Relaxed structures: Sb(0001) on Ta-ended TaN(10−11) (tungsten carbide structure)

The metal film is strained to fit the substrate, and the learned potential PET-MAD placed it. DFT then relaxed the substrate's upper half and the film's two nearest planes, with the rest of the film rigid.

The substrate's slab alone (45 N and 45 Ta atoms), relaxed in r2SCAN+rVV10:
90
Lattice="-3.1341 -8.2117 0 11.2803 -2.7372 0 0 0 30.4155" pbc="T T F"
N 1.934 -8.581 5.5
N 6.042 -8.582 5.5
N -1.129 -5.844 5.5
N 2.979 -5.844 5.5
N 7.087 -5.844 5.5
N -0.085 -3.107 5.5
N 4.024 -3.107 5.5
N 8.132 -3.107 5.5
N 0.96 -0.37 5.5
Ta 4.171 -9.435 5.764
Ta 8.279 -9.435 5.764
Ta 1.107 -6.698 5.764
Ta 5.215 -6.698 5.764
Ta 9.324 -6.698 5.764
Ta 2.152 -3.96 5.764
Ta 6.26 -3.96 5.764
Ta 10.368 -3.961 5.764
Ta 3.196 -1.223 5.764
N 7.203 -10.591 7.324
N 0.032 -7.854 7.324
N 4.14 -7.854 7.324
N 8.248 -7.854 7.324
N 1.076 -5.117 7.324
N 5.185 -5.117 7.324
N 9.293 -5.117 7.324
N 2.121 -2.38 7.324
N 6.229 -2.38 7.324
Ta 2.079 -8.635 7.636
Ta 6.188 -8.635 7.636
Ta -0.984 -5.898 7.636
Ta 3.124 -5.898 7.636
Ta 7.232 -5.898 7.636
Ta 0.06 -3.16 7.636
Ta 4.169 -3.16 7.636
Ta 8.277 -3.16 7.636
Ta 1.105 -0.423 7.636
N 5.188 -9.82 9.235
N -1.984 -7.083 9.235
N 2.125 -7.083 9.235
N 6.233 -7.083 9.235
N -0.939 -4.346 9.235
N 3.169 -4.346 9.235
N 7.278 -4.346 9.235
N 0.106 -1.608 9.235
N 4.214 -1.608 9.235
Ta 7.242 -10.604 9.552
Ta 0.07 -7.867 9.552
Ta 4.179 -7.867 9.552
Ta 8.287 -7.867 9.552
Ta 1.115 -5.13 9.552
Ta 5.224 -5.13 9.552
Ta 9.332 -5.13 9.552
Ta 2.16 -2.392 9.552
Ta 6.268 -2.392 9.552
N 3.185 -9.055 11.167
N 7.293 -9.055 11.167
N 0.121 -6.318 11.167
N 4.23 -6.318 11.167
N 8.338 -6.318 11.167
N 1.166 -3.58 11.167
N 5.274 -3.58 11.167
N 9.383 -3.58 11.167
N 2.211 -0.843 11.167
Ta 5.229 -9.835 11.458
Ta -1.943 -7.097 11.458
Ta 2.165 -7.097 11.458
Ta 6.273 -7.097 11.458
Ta -0.899 -4.36 11.458
Ta 3.21 -4.36 11.458
Ta 7.318 -4.36 11.458
Ta 0.146 -1.623 11.458
Ta 4.254 -1.623 11.458
N 1.206 -8.299 12.994
N 5.314 -8.299 12.994
N -1.858 -5.562 12.994
N 2.251 -5.562 12.994
N 6.359 -5.562 12.994
N -0.813 -2.825 12.994
N 3.295 -2.825 12.994
N 7.404 -2.825 12.994
N 0.232 -0.087 12.994
Ta 3.205 -9.062 13.332
Ta 7.313 -9.062 13.332
Ta 0.141 -6.325 13.332
Ta 4.25 -6.325 13.332
Ta 8.358 -6.325 13.332
Ta 1.186 -3.588 13.332
Ta 5.294 -3.588 13.332
Ta 9.403 -3.588 13.332
Ta 2.231 -0.85 13.332

The strained film alone (36 Sb atoms), relaxed in r2SCAN+rVV10:
36
Lattice="-3.1341 -8.2117 0 11.2803 -2.7372 0 0 0 30.4155" pbc="T T F"
Sb 0.157 -8.813 15.491
Sb 4.439 -8.357 15.491
Sb 8.722 -7.901 15.491
Sb 1.724 -4.707 15.491
Sb 6.006 -4.251 15.491
Sb 10.289 -3.795 15.491
Sb 6.75 -9.443 16.97
Sb -0.247 -6.249 16.97
Sb 4.035 -5.793 16.97
Sb 8.317 -5.337 16.97
Sb 1.32 -2.143 16.97
Sb 5.602 -1.687 16.97
Sb -2.237 -7.891 19.231
Sb 2.045 -7.435 19.231
Sb 6.328 -6.978 19.231
Sb -0.67 -3.785 19.231
Sb 3.612 -3.329 19.231
Sb 7.895 -2.872 19.231
Sb 0.095 -8.955 20.742
Sb 4.378 -8.499 20.742
Sb 8.66 -8.043 20.742
Sb 1.662 -4.849 20.742
Sb 5.945 -4.393 20.742
Sb 10.227 -3.937 20.742
Sb 6.711 -9.564 23.013
Sb -0.287 -6.37 23.013
Sb 3.995 -5.914 23.013
Sb 8.277 -5.458 23.013
Sb 1.28 -2.264 23.013
Sb 5.562 -1.808 23.013
Sb -2.237 -7.891 24.523
Sb 2.045 -7.435 24.523
Sb 6.328 -6.978 24.523
Sb -0.67 -3.785 24.523
Sb 3.612 -3.329 24.523
Sb 7.895 -2.872 24.523
